Relaxed structures from a DFT study of CH2CHCH adsorbed on Al-terminated θ-CuAl2(001)

They can include metastable forms and reference structures, such as a clean host or a free molecule. Learned potentials proposed many of the starting structures, and made any amorphous part.

A slab (Al64C3Cu24H4), relaxed in rev-vdW-DF2 with the first 48 atoms held:
95
Lattice="12.0884 0 0 0 12.0884 0 0 0 22.5" pbc="T T F"
Al 3.979 0.957 6
Al 10.023 0.957 6
Al 0.957 2.065 6
Al 7.001 2.065 6
Al 5.088 3.979 6
Al 11.132 3.979 6
Al 2.065 5.088 6
Al 8.11 5.088 6
Al 3.979 7.001 6
Al 10.023 7.001 6
Al 0.957 8.11 6
Al 7.001 8.11 6
Al 5.088 10.023 6
Al 11.132 10.023 6
Al 2.065 11.132 6
Al 8.11 11.132 6
Cu 0 0 7.218
Cu 6.044 0 7.218
Cu 3.022 3.022 7.218
Cu 9.066 3.022 7.218
Cu 0 6.044 7.218
Cu 6.044 6.044 7.218
Cu 3.022 9.066 7.218
Cu 9.066 9.066 7.218
Al 2.065 0.957 8.435
Al 8.11 0.957 8.435
Al 5.088 2.065 8.435
Al 11.132 2.065 8.435
Al 0.957 3.979 8.435
Al 7.001 3.979 8.435
Al 3.979 5.088 8.435
Al 10.023 5.088 8.435
Al 2.065 7.001 8.435
Al 8.11 7.001 8.435
Al 5.088 8.11 8.435
Al 11.132 8.11 8.435
Al 0.957 10.023 8.435
Al 7.001 10.023 8.435
Al 3.979 11.132 8.435
Al 10.023 11.132 8.435
Cu 0 0 9.653
Cu 6.044 0 9.653
Cu 3.022 3.022 9.653
Cu 9.066 3.022 9.653
Cu 0 6.044 9.653
Cu 6.044 6.044 9.653
Cu 3.022 9.066 9.653
Cu 9.066 9.066 9.653
Al 3.985 0.961 10.798
Al 9.996 0.965 10.805
Al 0.925 2.071 10.788
Al 11.146 3.973 10.797
Al 2.093 5.088 10.781
Al 8.111 5.084 10.8
Al 3.999 6.978 10.796
Al 10.026 7 10.806
Al 6.987 8.129 10.808
Al 5.104 10.028 10.823
Al 2.076 11.135 10.815
Al 8.103 11.164 10.792
Al 7.005 2.085 10.949
Al 5.088 3.975 10.88
Al 0.975 8.104 10.875
Al 11.136 10.023 10.856
Cu 2.975 3.004 12.06
Cu 9.071 3.041 12.112
Cu 6.058 6.011 12.141
Cu 0.078 6.057 12.144
Cu 9.079 9.113 12.125
Cu 12.05 12.077 12.134
Cu 6.046 0.057 12.151
Cu 3.038 9.007 12.155
Al 2.05 0.922 13.084
Al 11.147 2.092 13.116
Al 0.949 3.945 13.119
Al 10.09 5.149 13.086
Al 2.425 6.657 13.068
Al 8.167 7.052 13.086
Al 11.167 8.146 13.123
Al 5.179 8.163 13.098
Al 0.941 9.989 13.123
Al 7.014 10.07 13.141
Al 3.933 11.137 13.101
Al 9.772 11.374 13.052
Al 4.821 1.871 13.296
Al 7.447 4.392 13.442
Al 7.929 1.181 13.543
Al 4.291 4.709 13.507
C 5.175 3.281 14.666
C 6.655 3.447 15.036
C 7.41 2.123 15.263
H 4.537 3.051 15.547
H 8.373 2.312 15.776
H 6.827 1.443 15.916
H 6.755 4.109 15.919

A slab (Al64C3Cu24H4), relaxed in rev-vdW-DF2 with the first 48 atoms held:
95
Lattice="12.0884 0 0 0 12.0884 0 0 0 22.5" pbc="T T F"
Al 3.979 0.957 6
Al 10.023 0.957 6
Al 0.957 2.065 6
Al 7.001 2.065 6
Al 5.088 3.979 6
Al 11.132 3.979 6
Al 2.065 5.088 6
Al 8.11 5.088 6
Al 3.979 7.001 6
Al 10.023 7.001 6
Al 0.957 8.11 6
Al 7.001 8.11 6
Al 5.088 10.023 6
Al 11.132 10.023 6
Al 2.065 11.132 6
Al 8.11 11.132 6
Cu 0 0 7.218
Cu 6.044 0 7.218
Cu 3.022 3.022 7.218
Cu 9.066 3.022 7.218
Cu 0 6.044 7.218
Cu 6.044 6.044 7.218
Cu 3.022 9.066 7.218
Cu 9.066 9.066 7.218
Al 2.065 0.957 8.435
Al 8.11 0.957 8.435
Al 5.088 2.065 8.435
Al 11.132 2.065 8.435
Al 0.957 3.979 8.435
Al 7.001 3.979 8.435
Al 3.979 5.088 8.435
Al 10.023 5.088 8.435
Al 2.065 7.001 8.435
Al 8.11 7.001 8.435
Al 5.088 8.11 8.435
Al 11.132 8.11 8.435
Al 0.957 10.023 8.435
Al 7.001 10.023 8.435
Al 3.979 11.132 8.435
Al 10.023 11.132 8.435
Cu 0 0 9.653
Cu 6.044 0 9.653
Cu 3.022 3.022 9.653
Cu 9.066 3.022 9.653
Cu 0 6.044 9.653
Cu 6.044 6.044 9.653
Cu 3.022 9.066 9.653
Cu 9.066 9.066 9.653
Al 3.962 0.946 10.819
Al 10.002 0.963 10.804
Al 0.943 2.073 10.816
Al 6.98 2.09 10.798
Al 5.085 3.982 10.827
Al 11.153 3.98 10.82
Al 2.081 5.109 10.826
Al 8.139 5.123 10.819
Al 3.965 6.989 10.815
Al 10.043 7.02 10.808
Al 6.985 8.129 10.814
Al 5.082 10.008 10.824
Al 11.152 9.98 10.848
Al 2.077 11.145 10.787
Al 8.101 11.154 10.807
Al 0.96 8.083 10.912
Cu 3.026 3.007 12.119
Cu 9.079 3.06 12.118
Cu 6.063 6.045 12.121
Cu 0.037 6.061 12.135
Cu 2.999 9.044 12.137
Cu 9.06 9.1 12.123
Cu 6.02 12.085 12.117
Cu 12.06 12.073 12.124
Al 0.919 10.001 13.036
Al 9.856 11.292 13.013
Al 2.072 0.915 13.101
Al 5.12 2.094 13.097
Al 11.155 2.097 13.103
Al 0.938 3.934 13.093
Al 6.973 3.947 13.09
Al 3.933 5.136 13.075
Al 10.027 5.138 13.109
Al 8.139 6.998 13.098
Al 5.096 8.113 13.117
Al 6.935 9.987 13.095
Al 3.931 11.146 13.11
Al 8.028 1.052 13.151
Al 2.114 7.002 13.333
Al 10.937 7.956 13.253
C 11.946 9.058 14.607
H 11.448 9.957 15.011
H 0.756 6.455 15.248
C 1.471 7.283 15.359
C 0.895 8.573 15.441
H 2.279 7.056 16.061
H 1.355 9.283 16.145
